Relaxed point defects in AgNa3Y4S4Se4 (Cm)

Each is one defect in a periodic cell, named by the atoms that it adds and removes. Nearby atoms may have rearranged, and its site needn't be the most stable one. Unless it was free, the lattice is the bulk crystal's, which may come from another functional.

Y in place of one S atom (Ag4Na12S15Se16Y17, charge +1), relaxed in r2SCAN:
64
Lattice="-4.7317 -8.0865 6.5914 -4.7317 8.0865 6.5914 -9.6103 0 -6.6238" pbc="T T T"
Ag -9.066 -0.011 -3.832
S -9.886 -4.083 -1.719
S -9.874 4.083 -1.714
S -9.803 0.008 -1.521
Y -10.819 -2.051 -0.063
Na -7.182 0.018 -0.068
Y -10.824 2.056 -0.066
Y -0.05 -0.002 -0.021
Ag -13.967 0.003 0.108
S -11.747 -4.043 1.518
Se -8.411 -2.049 1.524
S -4.587 0.002 1.54
Se -8.418 2.058 1.535
S -11.756 4.043 1.514
S -11.757 -0.002 1.58
Y -9.514 -4.032 3.197
Na -13.174 -1.956 3.222
Y -9.528 -0.001 3.209
Y -2.381 0.005 3.228
Na -13.18 1.951 3.222
Y -9.539 4.042 3.208
Na -6.005 -1.98 3.261
Na -6.006 1.991 3.259
Na -13.039 -5.506 3.369
Na -13.036 5.499 3.372
Se -10.662 -6.085 4.828
Se -10.672 6.105 4.835
S -7.38 -4.059 4.924
Se -10.716 -2.053 4.851
Se -3.541 -1.991 4.871
S -14.574 -0.006 4.866
S -7.407 -0.001 4.895
Se -10.721 2.046 4.853
Se -3.554 1.991 4.873
S -7.388 4.05 4.919
Na -4.795 -3.961 6.488
Y -15.476 -2.041 6.481
Y -8.369 -2.003 6.503
Na -11.914 -0.01 6.491
Y -15.47 2.038 6.48
Y -8.37 2.001 6.505
Na -4.81 3.963 6.482
Y -8.405 -6.031 6.556
Y -8.414 6.025 6.557
Ag -11.501 -4.068 6.679
Ag -11.476 4.085 6.655
S -16.466 0.004 8.035
Se -6.027 -5.972 8.123
Se -13.133 -2.037 8.142
S -9.355 -0.005 8.139
Se -13.129 2.032 8.134
Se -6.047 5.965 8.11
S -9.339 -4.037 8.182
Se -6.01 -2.006 8.161
Se -6.011 2 8.159
S -9.35 4.029 8.181
Y -14.318 0.007 9.697
Y -7.162 -4.03 9.831
Na -10.74 -2.051 9.798
Y -7.141 0.002 9.771
Na -10.733 2.043 9.801
Y -7.162 4.028 9.823
Se -8.31 -1.98 11.518
Se -8.312 1.979 11.518

Y in place of one S atom (Ag4Na12S15Se16Y17, charge +3), relaxed in r2SCAN:
64
Lattice="-4.7317 -8.0865 6.5914 -4.7317 8.0865 6.5914 -9.6103 0 -6.6238" pbc="T T T"
Ag -9.094 0.012 -3.841
S -9.909 -4.07 -1.715
S -9.906 4.061 -1.713
S -9.903 -0.006 -1.592
Na -7.22 0.002 -0.06
Y -10.833 -2.059 -0.035
Y -10.833 2.054 -0.039
Ag -14.01 0.027 0.155
S -11.748 -4.065 1.523
Se -8.419 -2.068 1.518
S -4.624 -0.004 1.515
Se -8.423 2.063 1.522
S -11.751 4.056 1.527
Se -1.224 -1.943 1.603
S -11.751 -0.005 1.572
Se -1.222 1.941 1.602
Y -9.515 -4.04 3.206
Na -13.151 -1.954 3.242
Na -6.025 -2.022 3.246
Y -9.529 -0.006 3.226
Na -13.15 1.952 3.245
Na -6.024 2.02 3.24
Y -9.516 4.045 3.206
Y -2.627 0 3.332
Na -12.994 -5.493 3.431
Na -12.999 5.502 3.425
Se -10.645 -6.105 4.86
S -7.36 -4.096 4.92
Se -10.703 -2.073 4.87
Se -3.586 -2.057 4.911
S -14.572 -0.006 4.889
S -7.379 0 4.876
Se -10.7 2.069 4.866
Se -3.588 2.055 4.911
S -7.361 4.088 4.919
Se -10.653 6.111 4.858
Y -8.399 -6.034 6.537
Na -4.778 -4.044 6.545
Y -15.473 -2.066 6.468
Y -8.331 -2.001 6.476
Na -11.892 0.001 6.485
Y -8.332 1.999 6.482
Y -15.465 2.06 6.464
Na -4.775 4.045 6.544
Y -8.399 6.03 6.532
Ag -11.506 -4.056 6.744
Ag -11.49 4.108 6.706
S -16.587 -0.01 7.979
Se -13.165 -1.998 8.13
S -9.307 -0.003 8.122
Se -13.169 1.993 8.138
S -9.279 -4.064 8.161
Se -5.974 -2.043 8.158
Se -5.971 2.043 8.154
S -9.286 4.056 8.159
Na -10.727 -2.071 9.711
Y -14.376 0.002 9.708
Y -7.069 0.004 9.719
Na -10.725 2.07 9.707
Y -7.141 -4.039 9.823
Y -7.141 4.037 9.822
Se -8.311 -1.972 11.455
Se -8.32 1.97 11.46
Y -9.572 0.001 12.968

Y in place of one S atom (Ag4Na12S15Se16Y17, charge +5), loosely relaxed in r2SCAN:
64
Lattice="-4.7317 -8.0865 6.5914 -4.7317 8.0865 6.5914 -9.6103 0 -6.6238" pbc="T T T"
Ag -9.033 0.021 -3.743
S -9.877 -4.044 -1.736
S -9.884 4.041 -1.734
S -9.924 -0.003 -1.58
Na -7.233 -0.001 -0.051
Y -10.845 -2.055 -0.03
Y -10.847 2.052 -0.029
Ag -13.964 0.033 0.088
S -4.579 -0.001 1.425
S -11.721 -4.087 1.501
Se -8.417 -2.075 1.524
Se -1.254 -1.913 1.508
Se -1.25 1.916 1.51
Se -8.419 2.071 1.524
S -11.727 4.084 1.506
S -11.757 -0.005 1.567
Y -9.879 8.083 3.039
Y -9.513 -4.043 3.21
Na -13.132 -1.936 3.214
Y -9.551 -0.002 3.227
Na -13.129 1.938 3.216
Y -9.517 4.04 3.211
Na -6.057 -2.018 3.295
Y -2.604 -0.002 3.31
Na -6.056 2.012 3.291
Na -12.959 -5.442 3.423
Na -12.974 5.47 3.409
Se -10.639 -6.127 4.873
Se -10.705 -2.091 4.884
Se -3.574 -2.062 4.872
S -14.55 -0.004 4.896
S -7.381 -0.003 4.868
Se -10.705 2.084 4.884
Se -3.576 2.063 4.87
Se -10.648 6.125 4.87
S -7.366 -4.143 4.956
S -7.368 4.139 4.956
Y -15.402 -2.108 6.422
Y -15.397 2.105 6.418
Na -4.762 -4.025 6.52
Y -8.326 -1.966 6.474
Y -18.853 -0.001 6.491
Na -11.893 -0.003 6.479
Y -8.328 1.961 6.474
Na -4.766 4.031 6.522
Y -8.536 -5.856 6.667
Y -8.54 5.85 6.666
Ag -11.619 -4.047 6.759
Ag -11.613 4.059 6.752
S -16.638 0.001 7.916
Se -5.964 -2.046 8.14
S -9.305 -0.002 8.145
Se -5.963 2.044 8.139
S -9.342 -3.984 8.216
Se -13.183 -1.935 8.192
Se -13.182 1.928 8.193
S -9.341 3.976 8.214
Na -10.695 -2.138 9.647
Na -10.695 2.136 9.648
Y -7.028 0 9.706
Y -7.096 -4.027 9.821
Y -7.097 4.028 9.825
Se -8.303 -1.968 11.448
Se -8.304 1.965 11.451

Y in place of one S atom (Ag4Na12S15Se16Y17, charge -1, atomic moments summing to 1.1 μB), loosely relaxed in r2SCAN:
64
Lattice="-4.7317 -8.0865 6.5914 -4.7317 8.0865 6.5914 -9.6103 0 -6.6238" pbc="T T T"
Ag -8.698 0.052 -5.447
Na -8.392 -2.154 -3.152
Na -8.388 2.169 -3.137
S -9.84 -0.005 -1.667
S -9.895 -4.099 -1.62
S -9.898 4.092 -1.622
Y -10.823 -2.047 -0.062
Na -7.173 -0.001 -0.067
Y -10.827 2.041 -0.063
Y -10.94 -6.133 0.041
Y -10.932 6.132 0.046
Ag -13.976 0.025 0.154
Se -8.378 -5.962 1.519
Se -8.39 5.962 1.521
S -11.821 -4.042 1.604
Se -8.44 -2.037 1.555
S -11.756 -0.004 1.6
S -4.628 -0.003 1.602
Se -8.443 2.034 1.553
S -11.819 4.041 1.601
Na -6.02 -5.711 3.113
Na -6.03 5.706 3.112
Y -9.55 -0.001 3.238
Y -2.428 -0.005 3.223
Y -9.564 -4.039 3.25
Na -13.212 -2.026 3.307
Na -6.006 -1.941 3.295
Na -6.009 1.93 3.287
Na -13.212 2.028 3.31
Y -9.567 4.035 3.25
Se -10.601 -6.091 4.906
S -7.395 -3.954 4.935
Se -10.734 -2.023 4.888
Se -3.544 -2.002 4.9
S -7.427 -0.001 4.928
Se -10.734 2.022 4.891
Se -3.543 2.003 4.895
S -7.399 3.947 4.936
Se -10.599 6.094 4.899
S -14.661 -0.004 4.98
Na -4.797 -4.01 6.514
Na -11.99 -0.001 6.516
Na -4.803 4.007 6.508
Y -8.348 -6.039 6.58
Y -8.383 -1.994 6.553
Y -8.378 1.988 6.559
Y -8.366 6.029 6.59
Ag -11.492 -4.091 6.718
Ag -11.501 4.1 6.717
Se -5.945 -6.128 8.125
Se -5.944 6.12 8.118
S -9.276 -4.06 8.191
Se -5.981 -1.983 8.161
S -9.402 -0.005 8.222
Se -5.981 1.981 8.162
S -9.276 4.059 8.191
S -15.943 0.01 8.591
Y -7.085 -4.046 9.836
Y -7.147 0.004 9.819
Y -7.084 4.047 9.837
Y -13.718 0 9.989
Se -8.372 -2.043 11.408
Se -8.375 2.046 11.401
Y -10.24 -0.015 12.221

Y in place of one S atom (Ag4Na12S15Se16Y17, charge -3), loosely relaxed in r2SCAN:
64
Lattice="-4.7317 -8.0865 6.5914 -4.7317 8.0865 6.5914 -9.6103 0 -6.6238" pbc="T T T"
Ag -8.599 0.081 -5.503
S -9.819 -0.007 -1.684
S -9.894 -4.088 -1.626
S -9.897 4.105 -1.62
Y -10.824 -2.043 -0.08
Na -7.138 0.001 -0.079
Y -10.821 2.045 -0.086
Y -10.974 -6.138 0.034
Y -10.978 6.176 0.073
Ag -6.802 -4 0.189
Ag -13.99 -0.014 0.181
Se -8.365 -5.953 1.506
Se -8.432 -2.011 1.546
Se -8.434 2.023 1.541
Se -8.391 5.949 1.518
S -11.816 -4.019 1.608
S -11.745 0.008 1.588
S -4.625 0 1.588
S -11.828 4.029 1.595
Na -6.042 5.674 3.135
Na -6.045 -5.704 3.176
Y -9.535 -4.035 3.238
Y -9.555 0.009 3.245
Y -2.396 -0.016 3.178
Y -9.562 4.019 3.241
Na -13.224 -2.024 3.304
Na -6.003 -1.919 3.293
Na -5.998 1.915 3.29
Na -13.235 2.028 3.308
Na -13.113 -5.914 3.439
Na -13.134 5.947 3.401
Se -3.683 -6.01 4.802
Se -3.675 6 4.803
Se -10.598 -6.066 4.911
S -7.386 -3.891 4.927
Se -10.743 -2.023 4.88
Se -3.544 -1.979 4.892
S -7.436 -0.007 4.923
Se -10.759 2.02 4.887
Se -3.533 1.975 4.887
S -7.409 3.901 4.918
Se -10.591 6.075 4.896
S -14.669 -0.011 4.978
Na -4.82 -3.983 6.514
Na -12 -0.005 6.515
Na -4.818 3.971 6.515
Y -8.315 -6.035 6.556
Y -8.402 -1.989 6.575
Y -8.389 1.979 6.574
Y -8.352 6.007 6.587
Ag -11.502 -4.099 6.727
Se -5.935 -6.115 8.119
Se -5.929 6.084 8.106
S -9.273 -4.065 8.181
Se -5.982 -1.956 8.164
S -9.431 -0.004 8.233
Se -5.994 1.956 8.167
S -9.29 4.06 8.193
S -15.87 0.062 8.643
Y -7.087 -4.038 9.838
Y -7.109 4.031 9.841
Y -7.185 0.007 9.858
Y -13.648 -0.004 10.032
Y -10.213 -0.052 12.258

Y in place of one S atom (Ag4Na12S15Se16Y17, charge +2, atomic moments summing to 0.6 μB), loosely relaxed in r2SCAN:
64
Lattice="-4.7317 -8.0865 6.5914 -4.7317 8.0865 6.5914 -9.6103 0 -6.6238" pbc="T T T"
Ag -9.085 -0.008 -3.846
S -9.891 -4.078 -1.713
S -9.886 4.073 -1.71
S -9.864 -0.001 -1.581
Y -10.824 -2.061 -0.051
Na -7.207 0.004 -0.062
Y -10.823 2.06 -0.054
Ag -13.964 0.003 0.102
S -11.749 -4.049 1.523
Se -8.419 -2.058 1.522
S -4.617 0 1.533
Se -8.421 2.06 1.528
S -11.749 4.046 1.519
S -11.748 -0.002 1.571
Y -9.517 -4.036 3.206
Na -13.162 -1.953 3.236
Y -9.525 -0.002 3.222
Na -13.164 1.948 3.236
Y -9.526 4.045 3.211
Na -6.027 -2.007 3.252
Y -2.533 0.003 3.289
Na -6.024 2.009 3.251
Na -13.017 -5.503 3.391
Na -13.012 5.492 3.394
Se -10.655 -6.092 4.852
S -7.37 -4.08 4.923
Se -10.709 -2.059 4.863
Se -3.572 -2.031 4.891
S -14.573 -0.004 4.88
S -7.391 0.001 4.888
Se -3.575 2.032 4.892
Se -10.708 2.057 4.86
S -7.37 4.074 4.921
Se -10.658 6.108 4.851
Na -4.797 -4.01 6.495
Y -15.475 -2.049 6.477
Y -8.35 -2.004 6.492
Na -11.899 0.001 6.486
Y -15.475 2.047 6.477
Y -8.352 2.004 6.495
Na -4.799 4.01 6.496
Y -8.399 -6.032 6.553
Y -8.399 6.029 6.553
Ag -11.495 -4.058 6.707
Ag -11.478 4.086 6.678
S -16.527 -0.002 8.02
Se -13.147 -2.016 8.141
S -9.329 -0.003 8.127
Se -13.148 2.017 8.138
Se -5.99 -6.064 8.173
S -9.31 -4.048 8.178
Se -5.988 -2.024 8.155
Se -5.987 2.02 8.152
S -9.321 4.042 8.175
Se -6 6.06 8.169
Y -14.339 0.008 9.71
Y -7.105 0.003 9.743
Y -7.144 -4.026 9.823
Na -10.733 -2.051 9.761
Na -10.73 2.048 9.758
Y -7.145 4.026 9.82
Se -8.308 -1.977 11.486
Se -8.314 1.976 11.485
Y -9.552 0.002 13.053

Y in place of one S atom (Ag4Na12S15Se16Y17, charge +4, atomic moments summing to 0.4 μB), loosely relaxed in r2SCAN:
64
Lattice="-4.7317 -8.0865 6.5914 -4.7317 8.0865 6.5914 -9.6103 0 -6.6238" pbc="T T T"
Ag -9.083 0.008 -3.791
S -9.895 -4.057 -1.721
S -9.897 4.051 -1.718
S -9.909 -0.006 -1.577
Na -7.224 0.001 -0.055
Y -10.84 -2.057 -0.027
Y -10.839 2.053 -0.03
Ag -13.995 0.03 0.131
S -11.74 -4.078 1.518
Se -8.416 -2.076 1.519
S -4.601 -0.003 1.483
Se -8.417 2.073 1.521
S -11.741 4.071 1.52
Se -1.232 -1.935 1.58
S -11.755 -0.004 1.574
Se -1.228 1.933 1.58
Y -9.514 -4.043 3.207
Na -13.141 -1.942 3.23
Y -9.534 -0.003 3.22
Na -13.14 1.943 3.234
Y -9.515 4.044 3.208
Na -6.039 -2.015 3.266
Y -2.618 -0.001 3.336
Na -6.036 2.01 3.263
Na -12.977 -5.473 3.441
Na -12.979 5.479 3.434
Se -10.63 -6.122 4.869
S -7.359 -4.118 4.935
Se -10.701 -2.078 4.874
Se -3.585 -2.063 4.901
S -14.568 -0.004 4.893
S -7.38 -0.001 4.87
Se -10.701 2.076 4.873
Se -3.585 2.063 4.899
S -7.359 4.112 4.934
Se -10.637 6.126 4.867
Y -15.446 -2.088 6.439
Y -15.442 2.085 6.435
Na -4.774 -4.041 6.546
Y -8.326 -1.985 6.471
Na -11.897 0 6.479
Y -8.327 1.981 6.474
Na -4.772 4.041 6.546
Y -8.444 -5.956 6.6
Y -8.444 5.951 6.597
Ag -11.539 -4.059 6.726
Ag -11.522 4.109 6.697
S -16.641 -0.004 7.929
S -9.308 -0.002 8.131
Se -5.972 2.043 8.15
S -9.302 -4.038 8.177
Se -13.182 -1.964 8.157
Se -5.973 -2.044 8.152
Se -13.186 1.958 8.161
S -9.305 4.032 8.174
Y -14.532 0 9.639
Na -10.711 -2.115 9.668
Y -7.052 0.002 9.711
Na -10.712 2.112 9.665
Y -7.118 -4.035 9.825
Y -7.121 4.033 9.828
Se -8.313 -1.974 11.449
Se -8.32 1.97 11.452
Y -9.417 0 13.041

Y in place of one S atom (Ag4Na12S15Se16Y17, charge -2, atomic moments summing to 0.5 μB), loosely relaxed in r2SCAN:
64
Lattice="-4.7317 -8.0865 6.5914 -4.7317 8.0865 6.5914 -9.6103 0 -6.6238" pbc="T T T"
Ag -8.655 0.068 -5.488
Na -8.393 -2.146 -3.166
Na -8.386 2.165 -3.141
S -9.824 -0.009 -1.678
S -9.889 -4.097 -1.625
S -9.894 4.096 -1.618
Y -10.815 -2.045 -0.075
Na -7.146 -0.003 -0.072
Y -10.825 2.04 -0.073
Y -10.961 -6.138 0.034
Y -10.955 6.15 0.048
Ag -13.991 0.002 0.179
Se -8.375 -5.961 1.518
Se -8.433 2.027 1.545
Se -8.392 5.958 1.512
S -11.821 -4.032 1.606
Se -8.437 -2.026 1.557
S -11.748 -0.002 1.594
S -4.632 -0.003 1.602
S -11.824 4.036 1.598
Na -6.023 -5.69 3.129
Na -6.046 5.678 3.13
Y -9.558 -4.038 3.246
Y -9.556 0.01 3.242
Y -2.408 -0.011 3.196
Y -9.561 4.033 3.24
Na -13.217 -2.028 3.303
Na -6.002 -1.929 3.295
Na -5.998 1.916 3.293
Na -13.218 2.029 3.304
Se -3.662 -6.015 4.806
Se -3.671 6.016 4.811
Se -10.598 -6.083 4.911
S -7.394 -3.939 4.935
Se -10.736 -2.02 4.882
Se -3.542 -1.983 4.904
S -7.434 -0.007 4.932
Se -10.746 2.029 4.892
Se -3.529 1.985 4.89
S -7.4 3.915 4.924
Se -10.592 6.081 4.899
S -14.664 -0.006 4.975
Na -4.812 -3.985 6.521
Na -11.993 -0.002 6.516
Na -4.814 3.977 6.517
Y -8.326 -6.046 6.578
Y -8.394 -1.989 6.565
Y -8.383 1.992 6.567
Y -8.339 6.032 6.575
Ag -11.495 -4.094 6.72
Ag -11.528 4.085 6.763
Se -5.931 -6.123 8.119
Se -5.925 6.106 8.105
S -9.276 -4.062 8.184
Se -5.987 -1.967 8.165
S -9.425 -0.004 8.232
Se -5.989 1.964 8.167
S -9.276 4.072 8.19
S -15.918 0.035 8.614
Y -7.089 -4.04 9.846
Y -7.172 0.005 9.844
Y -7.093 4.049 9.837
Y -13.697 -0.007 10.012
Y -10.234 -0.016 12.217

Y in place of one Se atom (Ag4Na12S16Se15Y17, charge +1), loosely relaxed in r2SCAN:
64
Lattice="-4.7317 -8.0865 6.5914 -4.7317 8.0865 6.5914 -9.6103 0 -6.6238" pbc="T T T"
Ag -9.325 0.081 -6.304
Na -8.394 -1.96 -3.391
Na -8.4 1.979 -3.368
S -9.835 -3.982 -1.737
Se -13.131 -1.951 -1.706
S -9.797 0.021 -1.743
S -2.646 0.031 -1.712
S -9.905 4.02 -1.735
Y -10.776 -6.016 -0.095
Y -10.683 -2.01 -0.111
Na -7.12 0.03 -0.103
Y -10.709 2.048 -0.128
S -11.677 0.038 1.443
S -11.703 -4.022 1.496
Se -8.355 -2.01 1.533
S -4.56 0.027 1.532
Se -8.378 2.054 1.522
S -11.713 4.063 1.493
Se -1.239 -1.982 1.563
Ag -13.806 -0.032 2.659
Y -9.481 -4.02 3.196
Na -5.946 -2.028 3.179
Y -9.463 0.021 3.183
Y -2.361 0.04 3.194
Na -5.9 2.052 3.19
Y -9.467 4.084 3.185
Na -13.006 2.56 3.348
Na -12.992 -2.589 3.391
Se -10.68 -5.997 4.849
Se -10.629 -1.987 4.835
Se -10.632 2.047 4.822
Se -10.676 6.06 4.843
S -7.32 -4.027 4.9
S -7.322 4.067 4.894
S -14.494 0.023 5.01
S -7.163 0.052 4.966
Na -4.691 4.074 6.438
Y -8.328 -6.05 6.487
Na -4.743 -4.111 6.482
Y -15.527 -2.019 6.502
Y -8.333 -2.021 6.513
Na -11.865 0.034 6.49
Y -4.774 0.064 6.469
Y -8.351 2.076 6.523
Y -8.314 6.102 6.486
Ag -11.507 4.063 6.716
Ag -11.567 -3.97 6.835
Se -5.985 -2.094 8.103
Se -13.126 -2.003 8.097
S -16.458 0.025 8.136
S -9.266 0.025 8.117
Se -13.114 2.069 8.108
Se -5.956 2.141 8.092
Se -5.986 -6.043 8.183
S -9.317 -4.034 8.164
S -9.299 4.079 8.167
Y -7.154 -3.997 9.789
Na -10.704 -1.928 9.833
Y -14.251 0.033 9.798
Y -7.086 0.028 9.808
Na -10.695 1.997 9.829
Y -7.118 4.068 9.818
Se -8.254 -1.975 11.453
Se -8.245 2.002 11.454

Y in place of one Se atom (Ag4Na12S16Se15Y17, charge +3), loosely relaxed in r2SCAN:
64
Lattice="-4.7317 -8.0865 6.5914 -4.7317 8.0865 6.5914 -9.6103 0 -6.6238" pbc="T T T"
Na -8.364 -1.937 -3.374
Na -8.367 1.98 -3.351
S -9.858 -3.986 -1.728
S -9.791 0.031 -1.708
S -2.611 0.04 -1.714
S -9.894 4.03 -1.72
Y -10.777 -6.006 -0.064
Y -10.675 -2.027 -0.117
Na -7.107 0.041 -0.106
Y -10.705 2.07 -0.13
Y -10.793 6.055 -0.052
Ag -13.993 -7.966 0.221
S -11.786 0.034 1.397
S -11.692 -4.006 1.51
Se -8.371 -1.98 1.524
S -4.514 0.043 1.547
Se -8.397 2.052 1.519
S -11.715 4.05 1.508
Ag -13.814 -0.008 2.69
Na -5.94 -2.029 3.116
Y -2.28 0.054 3.145
Na -5.911 2.096 3.128
Y -9.462 -4.013 3.202
Y -9.482 0.033 3.172
Y -9.47 4.085 3.203
Na -12.956 -2.59 3.425
Na -12.973 2.594 3.401
Se -10.609 -1.955 4.847
Se -10.618 2.024 4.843
Se -10.656 -5.983 4.859
S -7.307 -3.986 4.919
Se -3.512 -1.93 4.863
S -7.153 0.053 4.949
S -7.306 4.043 4.912
Se -10.657 6.064 4.859
S -14.585 0.014 4.964
Y -4.816 0.062 6.324
Y -8.298 -6.05 6.479
Na -4.727 -4.029 6.506
Y -8.349 -2.025 6.511
Na -11.913 0.028 6.497
Y -8.361 2.092 6.515
Na -4.701 4.029 6.483
Y -8.284 6.118 6.472
Ag -11.458 4.061 6.715
Ag -11.475 -3.954 6.759
Se -13.114 -2.03 8.093
S -16.435 0.028 8.139
S -9.302 0.028 8.103
Se -13.106 2.091 8.099
Se -5.927 6.091 8.148
Se -5.935 -6.002 8.163
S -9.242 -4.005 8.172
Se -5.9 -1.924 8.163
Se -5.892 1.989 8.155
S -9.237 4.071 8.16
Y -7.106 -4.018 9.825
Na -10.729 -1.961 9.839
Y -14.222 0.033 9.805
Na -10.711 2.043 9.827
Y -7.08 4.086 9.809
Y -7.291 0.02 9.903
Se -8.275 -2.04 11.481
Se -8.26 2.074 11.471

Y in place of one Se atom (Ag4Na12S16Se15Y17, charge +5), loosely relaxed in r2SCAN:
64
Lattice="-4.7317 -8.0865 6.5914 -4.7317 8.0865 6.5914 -9.6103 0 -6.6238" pbc="T T T"
Se -10.758 -1.953 -5.006
Se -10.751 1.967 -5.003
S -9.809 -3.952 -1.677
Se -13.012 -1.929 -1.738
S -2.541 0.003 -1.703
S -12.946 1.894 -1.746
S -9.814 3.939 -1.682
Na -6.918 -0.007 0.022
Y -10.795 -2.294 0.104
Y -10.84 2.281 0.076
S -11.655 -0.004 1.335
Se -8.399 2.029 1.448
Se -15.445 -1.951 1.542
Se -8.372 -2.034 1.465
S -4.585 0.005 1.469
Se -15.442 1.973 1.539
S -11.709 -4.145 1.607
S -11.719 4.139 1.592
Ag -13.717 0.012 2.605
Y -2.541 0.025 2.986
Na -12.983 -6.031 3.147
Na -5.938 -2.147 3.116
Na -5.936 2.149 3.103
Na -12.986 6.028 3.141
Y -16.649 -4.093 3.213
Y -9.41 0.001 3.16
Y -16.62 4.068 3.188
Y -9.391 4.074 3.235
Y -9.387 -4.069 3.25
Na -12.942 -2.552 3.512
Na -12.934 2.566 3.511
Se -10.545 -1.982 4.836
Se -10.547 1.989 4.827
Se -10.616 -6.047 4.866
S -7.239 -4.011 4.924
Se -17.796 -2.072 4.854
S -14.472 -0.005 4.919
S -7.125 0.016 4.922
Se -17.792 2.069 4.85
S -7.24 4.006 4.916
Se -10.617 6.041 4.863
Y -4.82 0.067 6.273
Y -8.226 -6.055 6.436
Y -8.227 6.057 6.429
Na -4.745 -4.09 6.513
Y -15.425 -1.998 6.52
Y -8.305 -2.046 6.532
Na -11.817 0.002 6.529
Y -15.429 1.99 6.52
Y -8.323 2.051 6.528
Na -4.735 4.088 6.478
Ag -18.507 0.007 6.566
Ag -11.358 -3.975 6.688
Ag -11.363 3.99 6.705
Se -13.044 -2.074 8.09
S -9.247 0.001 8.115
Se -13.048 2.071 8.099
S -9.169 -4.051 8.162
S -16.389 -0.006 8.159
S -9.163 4.051 8.16
Na -10.654 -1.989 9.827
Y -14.134 -0.005 9.797
Na -10.645 2 9.826
Y -7.23 -0.006 9.894

Y in place of one Se atom (Ag4Na12S16Se15Y17, charge -1), loosely relaxed in r2SCAN:
64
Lattice="-4.7317 -8.0865 6.5914 -4.7317 8.0865 6.5914 -9.6103 0 -6.6238" pbc="T T T"
Na -8.408 -1.935 -3.391
Na -8.409 1.987 -3.373
S -9.822 -3.978 -1.716
S -9.767 0.02 -1.735
S -2.639 0.046 -1.717
S -9.9 4.026 -1.722
Y -10.794 2.027 -0.163
Y -10.787 -6.009 -0.107
Y -10.737 -1.991 -0.127
Na -7.117 0.035 -0.103
Ag -14.035 -8.039 0.198
Ag -6.891 4.031 0.517
S -11.717 -4.031 1.516
Se -8.365 -2.02 1.509
S -11.644 0.042 1.487
S -4.583 0.035 1.532
Se -8.417 2.039 1.502
S -11.72 4.087 1.499
Se -1.249 -1.93 1.577
Se -1.264 2.01 1.613
Ag -13.756 -0.023 2.671
Y -9.475 -4.004 3.201
Na -5.935 -2.037 3.153
Y -9.432 0.016 3.207
Na -5.857 2.069 3.205
Y -9.459 4.086 3.168
Y -2.418 0.036 3.284
Na -12.962 -2.582 3.427
Na -12.989 2.579 3.356
Se -10.598 2.071 4.838
Se -10.662 6.062 4.842
Se -10.665 -5.983 4.855
S -7.293 -4.03 4.882
Se -10.582 -1.987 4.86
Se -3.566 -2.012 4.928
S -7.13 0.067 4.887
S -7.292 4.09 4.859
S -14.467 0.034 5.012
Na -4.711 4.134 6.408
Y -8.303 -6.037 6.506
Na -4.764 -4.133 6.469
Y -15.546 -2 6.482
Y -8.242 -1.961 6.516
Na -11.847 0.04 6.482
Y -4.786 0.072 6.46
Y -8.273 2.056 6.524
Y -8.286 6.111 6.496
Ag -11.533 4.065 6.755
S -9.284 -3.994 8.126
Se -5.919 -2.107 8.114
Se -13.133 -1.975 8.094
S -16.444 0.036 8.148
S -9.28 0.043 8.103
Se -13.113 2.071 8.111
Se -5.896 2.192 8.085
S -9.276 4.082 8.133
Y -7.052 0.054 9.709
Y -7.121 -3.96 9.769
Na -10.682 -1.91 9.829
Y -14.251 0.046 9.812
Na -10.663 2.021 9.817
Y -7.105 4.083 9.821
Se -8.241 -1.914 11.435
Se -8.233 1.97 11.456

Y in place of one Se atom (Ag4Na12S16Se15Y17, charge +2, atomic moments summing to 0.6 μB), loosely relaxed in r2SCAN:
64
Lattice="-4.7317 -8.0865 6.5914 -4.7317 8.0865 6.5914 -9.6103 0 -6.6238" pbc="T T T"
Na -8.378 -1.937 -3.372
Na -8.38 1.985 -3.355
S -9.843 -3.989 -1.724
Se -13.117 -1.955 -1.729
S -9.799 0.031 -1.722
S -2.622 0.036 -1.722
S -9.896 4.028 -1.72
Y -10.769 -6.002 -0.067
Y -10.68 -2.016 -0.114
Na -7.114 0.034 -0.11
Y -10.711 2.059 -0.119
Ag -14 -7.958 0.224
S -11.729 0.032 1.432
S -11.702 -4.01 1.507
Se -8.365 -1.993 1.533
S -4.543 0.043 1.531
Se -8.379 2.053 1.518
S -11.72 4.062 1.503
Ag -13.833 -0.009 2.658
Na -5.93 -2.021 3.141
Y -9.469 -4.019 3.192
Y -9.469 0.041 3.168
Y -2.338 0.044 3.178
Na -5.9 2.066 3.173
Y -9.465 4.075 3.18
Na -12.962 -2.576 3.424
Na -12.974 2.581 3.381
Se -10.6 -1.971 4.849
Se -10.618 2.038 4.842
Se -10.648 6.061 4.85
Se -10.658 -5.992 4.851
S -7.319 -3.997 4.912
S -7.18 0.055 4.95
S -7.319 4.057 4.907
S -14.555 0.022 4.982
Y -4.746 0.1 6.337
Y -8.302 -6.056 6.486
Na -4.74 -4.047 6.505
Y -15.52 -2.031 6.529
Y -8.315 -2.013 6.533
Na -11.889 0.029 6.495
Y -8.348 2.079 6.526
Na -4.701 4.055 6.464
Y -8.277 6.123 6.497
Ag -11.466 4.06 6.703
Ag -11.49 -3.953 6.756
Se -13.111 -2.019 8.095
Se -5.928 -1.987 8.141
S -16.436 0.029 8.136
S -9.298 0.032 8.11
Se -13.104 2.083 8.1
Se -5.919 2.055 8.135
Se -5.956 -6.027 8.174
S -9.273 -4.026 8.171
S -9.261 4.074 8.161
Se -5.935 6.114 8.153
Y -7.115 -4.008 9.805
Na -10.711 -1.964 9.837
Y -14.225 0.035 9.794
Na -10.703 2.043 9.832
Y -7.082 4.104 9.804
Y -7.236 0.019 9.874
Se -8.265 -2.019 11.48
Se -8.252 2.063 11.474
